Relaxed structures from a DFT study of a Ge dangling bond (backed by two Si and one Ge) near the interface of SiO2 on relaxed Si0.25Ge0.75(001)

They can include metastable forms and reference structures, such as a clean host or a free molecule. Learned potentials proposed many of the starting structures, and made any amorphous part.

A reaction's end (Ge70H5O73Si66, net moment 1 μB), relaxed in r2SCAN:
214
Lattice="11.2212 0 0 0 11.2212 0 0.0683 0.5976 30.4881" pbc="T T T"
O 10.596 5.576 0.093
O 11.152 0.331 0.345
O 5.392 9.314 0.442
O 3.591 11.136 0.427
Ge 6.69 1.189 0.483
Ge 1.688 7.438 0.466
Si 4.814 4.842 0.699
Si 6.704 6.398 0.713
Si 0.988 1.496 0.807
Si 10.095 10.386 0.808
Si 9.657 4.507 0.879
Si 5.901 8.387 1.699
Si 2.78 0.385 1.806
Ge 5.685 2.951 1.907
Ge 2.923 5.831 1.855
Ge 0.113 8.657 1.94
Ge 8.357 0.202 2.014
Ge 11.069 3.049 2.098
Ge 8.33 5.761 2.311
Ge 4.191 1.617 3.311
Ge 1.475 4.421 3.316
Ge 4.315 7.278 3.268
Ge 7.063 9.835 3.306
Ge 1.596 10.035 3.298
Ge 9.879 7.285 3.404
Ge 9.724 1.607 3.503
Ge 7.027 4.203 3.571
Ge 0.051 0.146 4.729
Ge 5.602 0.098 4.671
Si 2.844 3.018 4.738
Si 2.929 8.633 4.728
Ge 0.046 5.796 4.76
Ge 5.583 5.757 4.772
Si 8.492 8.624 4.806
Si 8.45 2.95 4.973
Ge 1.451 1.606 6.113
Ge 1.488 7.232 6.106
Ge 7.076 7.179 6.123
Si 4.244 9.984 6.137
Ge 7.01 1.497 6.173
Si 4.19 4.373 6.156
Si 9.875 4.391 6.184
Si 9.87 9.99 6.154
Ge 2.859 0.167 7.524
Ge 0.042 2.992 7.55
Ge 5.601 2.968 7.535
Ge 2.832 5.781 7.546
Ge 0.042 8.602 7.542
Ge 5.646 8.604 7.519
Ge 8.472 5.774 7.558
Ge 8.475 11.352 7.563
Ge 4.215 1.585 8.993
Ge 9.854 1.583 8.973
Ge 7.063 4.342 8.963
Ge 1.45 4.367 8.987
Ge 4.235 7.206 8.954
Ge 9.844 7.203 8.986
Ge 1.468 9.982 8.977
Ge 7.065 9.959 8.981
Si 2.854 3.001 10.381
Si 8.48 2.977 10.36
Ge 11.224 5.745 10.385
Ge 5.62 5.761 10.351
Si 2.868 8.594 10.37
Si 8.445 8.592 10.374
Ge 0.037 11.38 10.39
Ge 5.647 11.381 10.385
Si 4.224 4.377 11.743
Ge 1.461 7.165 11.735
Ge 7.036 7.186 11.748
Si 4.249 9.966 11.741
Si 9.822 9.965 11.715
Ge 1.474 1.612 11.777
Ge 7.093 1.606 11.765
Si 9.828 4.333 11.759
Ge 5.669 3.066 13.134
Ge 8.424 5.725 13.122
Ge 11.19 8.546 13.069
Ge 2.918 11.39 13.136
Ge 11.249 3.007 13.194
Ge 2.836 5.725 13.178
Ge 5.594 8.572 13.174
Ge 8.497 11.37 13.151
Ge 1.404 9.964 14.41
Ge 9.832 7.093 14.526
Ge 7.108 9.918 14.548
Ge 4.345 1.621 14.559
Ge 9.846 1.597 14.609
Ge 4.152 7.181 14.625
Ge 1.459 4.347 14.693
Ge 7.002 4.467 14.668
Si 8.515 8.53 15.917
Si 2.673 8.583 15.912
Ge 0.088 11.353 15.934
Si 2.891 2.893 16.023
Si 8.433 3.018 15.957
Ge 5.805 11.392 15.958
Ge 11.233 5.803 16.091
Ge 5.57 5.916 16.143
Ge 3.786 10.421 16.923
Si 2.039 0.895 17.092
Si 10.323 9.513 17.09
Si 0.818 7.804 17.215
Si 7.245 1.559 17.339
Si 4.274 4.286 17.392
Si 7.063 7.399 17.421
Ge 9.908 4.196 17.455
H 10.933 3.156 17.93
O 8.466 0.904 18.258
O 7.75 6.276 18.366
Si 5.544 2.629 18.547
O 3.315 5.067 18.52
O 6.505 8.559 18.454
O 9.928 9.935 18.636
O 1.839 0.872 18.739
O 4.371 1.542 18.933
O 0.995 7.629 18.876
H 3.304 9.605 19.137
Si 8.869 5.467 19.199
Si 9.05 11.088 19.362
H 2.069 8.844 19.642
Si 2.948 1.544 19.716
O 0.905 5.156 19.666
Si 2.416 4.604 19.793
O 9.939 6.548 19.784
O 2.37 3.025 19.913
O 2.71 9.524 19.899
O 6.164 3.124 19.959
Si 0.315 6.63 19.971
Si 6.689 9.17 19.955
O 7.745 10.39 20.02
O 10.014 0.625 20.441
O 8.133 4.769 20.466
O 5.261 9.717 20.503
Si 6.692 4.239 20.987
O 5.585 5.416 21.032
O 7.204 8.005 20.975
O 3.218 0.925 21.164
O 2.985 5.151 21.188
O 3.993 7.512 21.288
O 0.685 7.145 21.45
Si 4.245 5.985 21.724
Si 4.412 9.017 21.719
Si 10.589 11.468 21.924
O 10.049 9.962 22.133
O 0.972 11.426 22.183
O 6.866 3.508 22.399
O 3.237 9.855 22.438
Si 2.583 11.338 22.403
Si 6.964 7.982 22.584
O 5.573 8.764 22.88
O 9.932 1.255 23
Si 0.54 6.915 23.046
O 6.935 6.461 23.129
O 4.26 5.818 23.334
O 11.056 5.5 23.372
O 8.176 8.659 23.372
Si 9.687 9.152 23.472
O 10.796 8.022 23.689
O 3.05 0.775 23.81
O 1.972 7.014 23.766
Si 6.594 3.066 23.923
O 5.199 2.282 24.079
O 7.733 2 24.339
Si 9.346 1.968 24.325
O 9.846 3.481 24.323
Si 3.235 6.323 24.486
Si 10.161 5.012 24.629
Si 7.212 5.943 24.644
O 9.708 10.094 24.749
O 6.628 4.434 24.811
O 8.815 5.885 24.83
Si 4.074 1.435 24.871
O 2.784 5.048 25.355
O 3.952 7.407 25.44
O 9.843 1.243 25.688
O 3.199 2.478 25.729
O 6.552 7.017 25.679
O 4.755 11.61 25.924
O 11.003 5.135 25.996
Si 10.255 10.93 25.976
O 0.647 10.806 26.104
Si 3.227 3.923 26.415
Si 5.223 7.626 26.418
O 5.252 9.194 26.839
O 4.676 4.251 27.045
Si 4.528 10.611 27.192
O 9.604 10.313 27.327
O 2.924 10.447 27.375
Si 1.447 11.053 27.496
O 2.214 3.89 27.65
Si 10.755 5.093 27.583
O 1.358 1.406 27.812
O 5.056 6.761 27.78
O 9.252 5.603 27.93
O 10.966 3.579 28.162
Si 5.265 5.206 28.198
O 6.822 4.781 28.323
O 0.599 6.123 28.255
Si 1.206 2.894 28.396
O 5.063 11.192 28.632
Si 10.313 9.775 28.677
O 0.651 10.254 28.663
O 10.353 8.177 28.863
Si 8.095 5.452 29.047
Si 0.195 7.102 29.486
O 4.536 5.003 29.629
H 7.451 2.337 29.731
O 7.562 6.852 29.721
O 9.501 10.416 29.914
O 1.591 2.86 29.958
O 8.69 4.494 30.233
Si 5.117 11.357 30.267
H 2.762 9.061 30.432

A reaction's end (Ge70H5O73Si66, net moment 1 μB), relaxed in r2SCAN:
214
Lattice="11.2212 0 0 0 11.2212 0 0.0683 0.5976 30.4881" pbc="T T T"
O 10.584 5.581 0.098
O 11.154 0.337 0.335
O 5.393 9.313 0.433
O 3.591 11.135 0.425
Ge 6.688 1.192 0.482
Ge 1.684 7.441 0.465
Si 4.809 4.83 0.696
Si 6.696 6.393 0.702
Si 0.992 1.5 0.804
Si 10.1 10.392 0.809
Si 9.65 4.507 0.883
Si 5.898 8.386 1.692
Si 2.781 0.386 1.805
Ge 2.92 5.831 1.848
Ge 5.684 2.951 1.913
Ge 0.114 8.663 1.942
Ge 8.357 0.207 2.01
Ge 11.068 3.052 2.094
Ge 8.322 5.766 2.307
Ge 4.187 1.621 3.312
Ge 1.47 4.428 3.312
Ge 4.311 7.282 3.26
Ge 7.059 9.839 3.299
Ge 1.595 10.041 3.298
Ge 9.873 7.291 3.4
Ge 9.721 1.615 3.498
Ge 7.023 4.21 3.573
Ge 5.599 0.103 4.67
Ge 0.048 0.155 4.724
Si 2.839 3.027 4.734
Si 2.928 8.639 4.725
Ge 0.041 5.805 4.756
Ge 5.577 5.766 4.768
Si 8.488 8.633 4.802
Si 8.449 2.959 4.971
Ge 1.443 1.619 6.107
Ge 1.482 7.244 6.103
Ge 7.069 7.19 6.119
Si 4.24 9.993 6.137
Si 9.865 10.002 6.147
Ge 7.006 1.508 6.171
Si 4.184 4.386 6.15
Si 9.87 4.402 6.183
Ge 2.849 0.181 7.518
Ge 0.039 3.004 7.549
Ge 5.596 2.985 7.528
Ge 2.828 5.794 7.542
Ge 0.036 8.618 7.535
Ge 5.644 8.613 7.52
Ge 8.465 5.787 7.552
Ge 8.473 11.364 7.561
Ge 4.205 1.605 8.98
Ge 9.848 1.598 8.972
Ge 1.444 4.383 8.984
Ge 7.054 4.359 8.96
Ge 4.228 7.22 8.954
Ge 9.835 7.221 8.975
Ge 1.455 10.002 8.975
Ge 7.063 9.973 8.98
Si 2.851 3.018 10.378
Si 8.472 2.993 10.356
Ge 5.613 5.777 10.355
Ge 11.214 5.765 10.371
Si 2.86 8.619 10.362
Si 8.446 8.608 10.377
Ge 0.025 11.396 10.401
Ge 5.638 11.405 10.366
Si 4.218 4.391 11.748
Si 9.818 4.359 11.746
Ge 1.448 7.19 11.713
Ge 7.031 7.207 11.747
Si 4.244 9.997 11.725
Si 9.81 9.985 11.735
Ge 1.462 1.636 11.779
Ge 7.074 1.623 11.751
Ge 5.668 3.077 13.14
Ge 8.417 5.744 13.12
Ge 11.198 8.554 13.084
Ge 2.929 11.417 13.139
Ge 11.235 3.04 13.185
Ge 2.82 5.76 13.154
Ge 5.591 8.614 13.159
Ge 8.45 11.381 13.154
Ge 1.396 10.008 14.392
Ge 9.816 7.113 14.533
Ge 4.355 1.641 14.575
Ge 9.803 1.63 14.566
Ge 4.143 7.224 14.575
Ge 7.053 9.958 14.591
Ge 1.436 4.408 14.67
Ge 7.001 4.482 14.669
Si 8.499 8.558 15.917
Ge 0.037 11.382 15.871
Si 2.882 2.965 15.969
Si 8.428 3.035 15.955
Ge 11.224 5.846 16.105
Ge 5.56 5.956 16.105
Ge 5.739 11.4 16.056
Si 2.937 8.33 16.361
Si 1.92 1.032 17.015
Ge 3.621 10.509 17.021
Si 10.316 9.549 17.067
Si 7.232 1.597 17.35
Si 0.799 7.848 17.265
Ge 9.916 4.212 17.44
Si 4.259 4.344 17.369
Si 7.064 7.403 17.42
H 3.691 7.608 17.463
H 10.942 3.173 17.915
O 8.424 0.947 18.312
O 7.747 6.271 18.361
Si 5.521 2.691 18.515
O 3.291 5.059 18.524
O 6.532 8.556 18.491
O 9.93 9.992 18.607
O 1.701 1.053 18.656
O 4.307 1.631 18.822
O 3.434 10.274 18.802
O 0.924 7.679 18.909
Si 8.869 5.457 19.193
H 4.245 10.008 19.256
Si 9.057 11.118 19.37
Si 2.904 1.551 19.635
O 0.898 5.181 19.681
Si 2.401 4.61 19.806
O 9.915 6.53 19.824
O 2.384 3.037 19.988
O 6.094 3.111 19.976
Si 0.298 6.657 19.989
Si 6.76 9.14 19.987
O 7.792 10.371 20.059
O 8.12 4.72 20.432
O 10.024 0.637 20.458
O 5.327 9.692 20.559
Si 6.683 4.215 20.979
O 5.604 5.418 21.036
O 7.241 7.983 21.026
O 3.198 0.882 21.064
O 2.981 5.194 21.187
O 4.05 7.527 21.279
O 0.659 7.154 21.478
Si 4.261 5.987 21.714
Si 4.501 8.985 21.788
Si 10.601 11.466 21.931
O 10.056 9.962 22.152
O 0.988 11.411 22.173
O 3.212 9.815 22.257
Si 2.6 11.324 22.33
O 6.872 3.494 22.397
Si 7.014 7.952 22.635
O 9.972 1.256 23.019
O 5.623 8.754 22.957
Si 0.545 6.92 23.066
O 6.96 6.432 23.162
O 4.287 5.832 23.325
O 11.043 5.515 23.397
O 8.222 8.626 23.418
Si 9.721 9.159 23.501
O 3.129 0.698 23.743
O 10.844 8.049 23.743
O 1.988 6.991 23.77
Si 6.612 3.043 23.919
O 5.221 2.251 24.076
O 7.753 1.975 24.33
Si 9.366 1.966 24.335
O 9.843 3.486 24.327
Si 3.251 6.3 24.482
Si 10.166 5.009 24.654
Si 7.221 5.912 24.68
Si 4.095 1.389 24.846
O 6.642 4.401 24.823
O 9.707 10.125 24.759
O 8.82 5.874 24.884
O 2.823 5.005 25.33
O 3.952 7.39 25.443
O 9.863 1.26 25.709
O 3.195 2.427 25.689
O 6.546 6.984 25.705
O 4.759 11.565 25.91
O 11.021 5.114 26.013
Si 10.265 10.943 25.992
O 0.656 10.801 26.113
Si 3.237 3.87 26.392
Si 5.213 7.593 26.436
O 5.251 9.16 26.865
O 4.68 4.183 27.049
Si 4.532 10.586 27.197
O 9.609 10.321 27.337
O 2.929 10.424 27.38
Si 1.455 11.035 27.508
O 2.209 3.857 27.614
Si 10.762 5.076 27.599
O 1.368 1.385 27.83
O 5.024 6.709 27.781
O 9.255 5.585 27.934
O 10.971 3.562 28.178
Si 5.258 5.156 28.197
O 6.823 4.761 28.316
O 0.604 6.107 28.271
Si 1.213 2.878 28.398
O 5.066 11.19 28.627
Si 10.315 9.767 28.682
O 0.656 10.235 28.67
O 10.349 8.167 28.853
Si 8.091 5.439 29.044
Si 0.19 7.098 29.49
O 4.538 4.955 29.632
H 7.442 2.34 29.726
O 7.552 6.841 29.709
O 9.506 10.407 29.92
O 1.61 2.861 29.957
O 8.684 4.488 30.237
Si 5.117 11.358 30.264
H 2.758 9.059 30.424

A reaction's end (Ge70H5O73Si66, net moment 1 μB), relaxed in r2SCAN:
214
Lattice="11.2212 0 0 0 11.2212 0 0.0683 0.5976 30.4881" pbc="T T T"
O 10.588 5.571 0.106
O 11.148 0.33 0.352
O 3.583 11.13 0.439
Ge 6.683 1.183 0.498
Ge 1.682 7.434 0.482
O 5.384 9.307 0.456
Si 4.807 4.833 0.712
Si 6.694 6.391 0.725
Si 0.983 1.496 0.816
Si 10.091 10.386 0.82
Si 9.648 4.501 0.892
Si 5.893 8.38 1.714
Si 2.772 0.381 1.819
Ge 5.677 2.945 1.923
Ge 2.916 5.824 1.868
Ge 8.351 0.197 2.028
Ge 0.106 8.654 1.954
Ge 11.061 3.044 2.11
Ge 8.321 5.756 2.323
Ge 4.183 1.61 3.325
Ge 1.467 4.415 3.329
Ge 4.308 7.272 3.282
Ge 7.056 9.828 3.319
Ge 1.589 10.031 3.312
Ge 9.871 7.279 3.417
Ge 9.718 1.602 3.517
Ge 7.02 4.198 3.586
Ge 0.044 0.14 4.744
Si 2.921 8.627 4.742
Ge 5.595 11.312 4.685
Si 2.836 3.011 4.752
Ge 0.038 5.79 4.773
Ge 5.575 5.75 4.788
Si 8.485 8.617 4.82
Si 8.443 2.945 4.987
Ge 1.443 1.6 6.129
Ge 1.48 7.226 6.12
Ge 7.069 7.172 6.139
Ge 7.003 1.491 6.187
Si 4.182 4.367 6.17
Si 9.867 4.385 6.199
Si 4.237 9.978 6.152
Si 9.863 9.983 6.168
Ge 2.851 0.16 7.54
Ge 5.593 2.961 7.549
Ge 5.638 8.596 7.535
Ge 0.034 2.986 7.566
Ge 2.824 5.774 7.56
Ge 8.464 5.767 7.573
Ge 0.034 8.595 7.556
Ge 8.468 11.346 7.578
Ge 4.209 1.579 9.008
Ge 9.846 1.575 8.989
Ge 7.054 4.334 8.978
Ge 1.442 4.361 9.003
Ge 4.226 7.198 8.97
Ge 9.836 7.196 9.001
Ge 1.459 9.973 8.993
Ge 7.058 9.952 8.996
Si 2.846 2.993 10.396
Si 8.471 2.968 10.376
Ge 11.216 5.739 10.401
Ge 5.61 5.752 10.368
Si 2.86 8.586 10.387
Si 8.438 8.585 10.39
Ge 0.028 11.371 10.407
Ge 5.64 11.374 10.4
Si 9.813 9.956 11.735
Ge 1.468 1.6 11.791
Ge 7.084 1.598 11.784
Si 9.819 4.324 11.773
Si 4.214 4.367 11.762
Ge 1.451 7.158 11.753
Ge 7.026 7.179 11.761
Si 4.242 9.959 11.756
Ge 8.413 5.717 13.134
Ge 11.187 8.543 13.092
Ge 11.24 2.994 13.204
Ge 5.655 3.05 13.154
Ge 2.827 5.719 13.195
Ge 5.589 8.567 13.189
Ge 2.912 11.38 13.154
Ge 8.485 11.358 13.172
Ge 1.408 9.954 14.436
Ge 9.821 7.085 14.538
Ge 4.341 1.597 14.585
Ge 9.842 1.585 14.623
Ge 4.139 7.184 14.637
Ge 7.093 9.914 14.575
Ge 1.448 4.331 14.702
Ge 6.991 4.457 14.678
Si 8.508 8.52 15.935
Si 2.674 8.583 15.944
Si 2.883 2.878 16.034
Si 8.421 3.004 15.963
Ge 0.09 11.345 15.956
Ge 5.77 11.357 16.002
Ge 11.218 5.784 16.095
Ge 5.558 5.915 16.145
Si 2.048 0.881 17.115
Si 10.324 9.497 17.102
Ge 3.782 10.368 17.068
Si 0.816 7.774 17.216
Si 7.234 1.544 17.34
Si 4.257 4.291 17.389
Si 7.046 7.392 17.432
Ge 9.888 4.184 17.462
H 10.91 3.145 17.948
O 8.455 0.894 18.269
O 7.721 6.263 18.381
Si 5.544 2.643 18.539
O 3.282 5.069 18.508
O 6.49 8.554 18.467
O 9.947 9.937 18.653
O 1.825 0.91 18.779
O 4.373 1.551 18.928
O 0.989 7.566 18.873
Si 8.847 5.455 19.205
H 1.777 10.307 19.441
Si 9.047 11.081 19.37
H 2.03 8.804 19.584
Si 2.972 1.57 19.735
O 0.869 5.115 19.686
O 2.45 9.667 19.705
Si 2.401 4.618 19.795
O 9.915 6.538 19.789
O 2.41 3.045 19.967
O 6.141 3.141 19.96
Si 0.29 6.598 19.978
Si 6.674 9.17 19.962
O 7.749 10.374 20.029
O 10.009 0.622 20.452
O 8.119 4.766 20.482
O 5.258 9.734 20.527
Si 6.669 4.253 20.989
O 5.571 5.441 21.021
O 7.183 8.002 20.987
O 3.235 0.922 21.17
O 2.961 5.216 21.174
O 3.989 7.558 21.269
O 0.66 7.124 21.454
Si 4.234 6.025 21.706
Si 4.454 9.03 21.759
Si 10.588 11.472 21.934
O 10.065 9.962 22.149
O 0.978 11.439 22.172
O 6.822 3.519 22.403
O 3.224 9.845 22.392
Si 2.587 11.336 22.401
Si 6.977 7.972 22.598
O 5.589 8.76 22.922
O 9.938 1.256 23.015
O 6.944 6.451 23.139
Si 0.53 6.9 23.051
O 4.262 5.853 23.316
O 11.04 5.49 23.385
O 8.19 8.652 23.374
Si 9.698 9.149 23.484
O 10.802 8.016 23.703
O 3.059 0.742 23.818
O 1.963 6.997 23.768
Si 6.576 3.065 23.926
O 5.186 2.275 24.094
O 7.722 1.998 24.323
Si 9.335 1.964 24.336
O 9.836 3.477 24.349
Si 3.234 6.316 24.482
Si 10.153 5.008 24.649
Si 7.206 5.936 24.659
O 6.618 4.428 24.822
O 9.707 10.087 24.762
Si 4.07 1.418 24.885
O 8.807 5.879 24.855
O 2.807 5.022 25.336
O 3.938 7.399 25.447
O 9.814 1.235 25.702
O 3.184 2.454 25.741
O 6.538 7.012 25.685
O 4.756 11.596 25.937
O 11.002 5.135 26.011
Si 10.243 10.927 25.992
O 0.636 10.815 26.116
Si 3.223 3.905 26.418
Si 5.208 7.614 26.428
O 5.237 9.18 26.855
O 4.669 4.224 27.059
Si 4.52 10.601 27.208
O 9.595 10.305 27.341
O 2.915 10.446 27.382
Si 1.438 11.053 27.509
O 2.199 3.89 27.643
Si 10.75 5.092 27.598
O 1.353 1.405 27.829
O 5.04 6.74 27.784
O 9.245 5.601 27.941
O 10.958 3.578 28.176
Si 5.257 5.188 28.208
O 6.817 4.773 28.33
O 0.593 6.121 28.271
Si 1.2 2.895 28.407
O 5.054 11.182 28.646
Si 10.306 9.77 28.691
O 0.643 10.25 28.672
O 10.346 8.173 28.879
Si 8.087 5.446 29.057
Si 0.188 7.098 29.503
O 4.532 4.989 29.641
H 7.441 2.33 29.744
O 7.55 6.845 29.731
O 9.495 10.414 29.926
O 1.588 2.864 29.968
O 8.682 4.488 30.243
Si 5.109 11.35 30.282
H 2.755 9.055 30.445

A reaction's end (Ge70H5O73Si66, net moment 1 μB), relaxed in r2SCAN:
214
Lattice="11.2212 0 0 0 11.2212 0 0.0683 0.5976 30.4881" pbc="T T T"
O 10.566 5.583 0.105
O 11.142 0.334 0.345
O 3.578 11.131 0.434
Ge 6.676 1.187 0.498
Ge 1.671 7.434 0.477
O 5.377 9.307 0.453
Si 4.797 4.825 0.705
Si 6.684 6.386 0.713
Si 0.978 1.498 0.814
Si 10.087 10.387 0.815
Si 9.638 4.503 0.891
Si 5.885 8.377 1.708
Si 2.765 0.381 1.814
Ge 5.668 2.945 1.925
Ge 2.906 5.823 1.859
Ge 8.345 0.197 2.022
Ge 0.098 8.656 1.951
Ge 11.053 3.047 2.105
Ge 8.307 5.757 2.318
Ge 4.171 1.612 3.323
Ge 1.456 4.419 3.325
Ge 4.296 7.272 3.273
Ge 7.046 9.83 3.312
Ge 1.578 10.034 3.307
Ge 9.857 7.283 3.411
Ge 9.707 1.606 3.51
Ge 7.007 4.202 3.585
Ge 0.031 0.145 4.737
Ge 5.583 0.093 4.681
Si 2.823 3.016 4.747
Si 2.909 8.629 4.734
Ge 0.025 5.795 4.767
Ge 5.561 5.755 4.783
Si 8.472 8.622 4.815
Si 8.432 2.948 4.981
Ge 1.427 1.607 6.122
Ge 1.466 7.234 6.114
Ge 7.053 7.179 6.133
Si 4.221 9.981 6.145
Ge 6.989 1.497 6.182
Si 4.167 4.373 6.165
Si 9.853 4.391 6.192
Si 9.848 9.991 6.162
Ge 2.833 0.167 7.531
Ge 5.578 2.969 7.544
Ge 0.019 8.605 7.549
Ge 5.62 8.601 7.53
Ge 0.018 2.993 7.56
Ge 2.809 5.782 7.554
Ge 8.448 5.774 7.566
Ge 8.453 11.353 7.573
Ge 4.188 1.587 8.998
Ge 9.828 1.586 8.984
Ge 7.037 4.345 8.973
Ge 1.424 4.371 8.995
Ge 4.209 7.205 8.968
Ge 9.818 7.207 8.991
Ge 1.439 9.987 8.988
Ge 7.035 9.962 8.987
Si 2.828 3.003 10.386
Si 8.453 2.98 10.371
Ge 5.594 5.758 10.368
Ge 11.198 5.75 10.391
Si 2.842 8.601 10.378
Si 8.414 8.594 10.377
Ge 5.618 11.387 10.39
Ge 11.227 11.384 10.406
Ge 1.432 7.174 11.738
Si 4.223 9.973 11.749
Si 9.777 9.97 11.723
Ge 1.447 1.621 11.786
Ge 7.059 1.611 11.774
Si 9.8 4.341 11.765
Si 4.196 4.369 11.758
Ge 7.01 7.191 11.759
Ge 8.396 5.731 13.134
Ge 11.147 8.55 13.065
Ge 2.89 11.398 13.142
Ge 11.22 3.018 13.199
Ge 5.638 3.058 13.161
Ge 2.812 5.736 13.176
Ge 5.573 8.584 13.184
Ge 8.445 11.37 13.166
Ge 1.354 9.972 14.385
Ge 9.801 7.103 14.537
Ge 4.325 1.607 14.589
Ge 9.8 1.609 14.598
Ge 4.125 7.194 14.623
Ge 7.056 9.934 14.592
Ge 1.428 4.374 14.686
Ge 6.971 4.477 14.684
Si 8.493 8.544 15.935
Si 2.614 8.588 15.871
Ge 0.041 11.367 15.908
Si 2.867 2.927 16.003
Si 8.407 3.024 15.965
Ge 5.736 11.366 16.049
Ge 11.217 5.828 16.097
Ge 5.546 5.945 16.16
Ge 3.648 10.407 16.992
Si 1.962 0.965 17.059
Si 10.316 9.523 17.091
Si 0.817 7.821 17.237
Si 7.226 1.566 17.358
Ge 9.9 4.205 17.444
Si 4.253 4.305 17.39
Si 7.058 7.411 17.455
H 10.924 3.163 17.918
O 8.437 0.927 18.305
O 7.738 6.275 18.391
Si 5.523 2.645 18.546
O 3.29 5.077 18.515
O 6.535 8.571 18.522
O 9.922 9.962 18.632
O 1.763 0.976 18.709
O 3.519 9.869 18.694
O 4.342 1.545 18.891
O 0.998 7.625 18.873
Si 8.874 5.462 19.202
H 4.285 10.068 19.248
Si 9.067 11.111 19.38
Si 2.921 1.56 19.68
O 0.895 5.157 19.693
Si 2.412 4.627 19.805
O 9.936 6.545 19.797
O 2.419 3.051 19.98
O 6.119 3.103 19.986
Si 0.319 6.65 19.972
Si 6.756 9.165 20.017
H 1.243 9.862 20.034
O 7.795 10.39 20.083
O 10.043 0.639 20.455
O 8.138 4.728 20.453
O 5.338 9.742 20.607
Si 6.698 4.214 20.99
O 5.613 5.411 21.038
O 3.187 0.867 21.098
O 7.233 8.003 21.05
O 2.991 5.218 21.18
O 4.085 7.539 21.296
O 0.67 7.153 21.462
Si 4.278 5.995 21.72
Si 4.508 9.003 21.815
Si 10.597 11.472 21.941
O 10.05 9.968 22.151
O 0.977 11.433 22.238
O 3.204 9.809 22.291
O 6.877 3.498 22.412
Si 2.589 11.316 22.372
Si 7.011 7.968 22.66
O 9.94 1.263 23.011
O 5.626 8.774 22.991
Si 0.555 6.922 23.053
O 6.947 6.444 23.175
O 4.29 5.819 23.33
O 11.049 5.522 23.395
O 8.231 8.624 23.439
Si 9.73 9.162 23.503
O 10.859 8.056 23.727
O 3.135 0.694 23.773
O 1.998 6.991 23.758
Si 6.611 3.051 23.935
O 5.219 2.26 24.092
Si 9.363 1.974 24.339
O 9.848 3.491 24.323
O 7.75 1.987 24.356
Si 3.253 6.297 24.483
Si 10.169 5.016 24.651
Si 7.221 5.92 24.691
O 6.639 4.411 24.836
O 9.728 10.127 24.761
Si 4.099 1.395 24.869
O 8.822 5.88 24.878
O 2.813 5.007 25.335
O 3.957 7.384 25.445
O 9.874 1.266 25.706
O 3.191 2.432 25.704
O 6.552 6.99 25.721
O 4.768 11.577 25.935
O 11.016 5.12 26.016
Si 10.275 10.95 25.995
O 0.665 10.807 26.122
Si 3.229 3.878 26.402
Si 5.213 7.595 26.444
O 5.247 9.163 26.87
O 4.672 4.194 27.054
Si 4.534 10.588 27.214
O 9.614 10.328 27.339
O 2.931 10.428 27.394
Si 1.457 11.038 27.521
O 2.202 3.863 27.626
Si 10.752 5.076 27.602
O 1.369 1.389 27.843
O 5.02 6.715 27.791
O 9.245 5.583 27.939
O 10.962 3.56 28.177
Si 5.25 5.161 28.206
O 6.814 4.761 28.324
O 0.593 6.104 28.28
Si 1.205 2.882 28.408
O 5.066 11.184 28.645
Si 10.312 9.769 28.686
O 0.654 10.236 28.679
O 10.344 8.169 28.855
Si 8.083 5.436 29.052
Si 0.179 7.096 29.498
O 4.527 4.956 29.639
H 7.428 2.334 29.741
O 7.543 6.837 29.72
O 9.498 10.406 29.922
O 1.592 2.866 29.969
O 8.676 4.483 30.242
Si 5.107 11.352 30.283
H 2.746 9.053 30.44
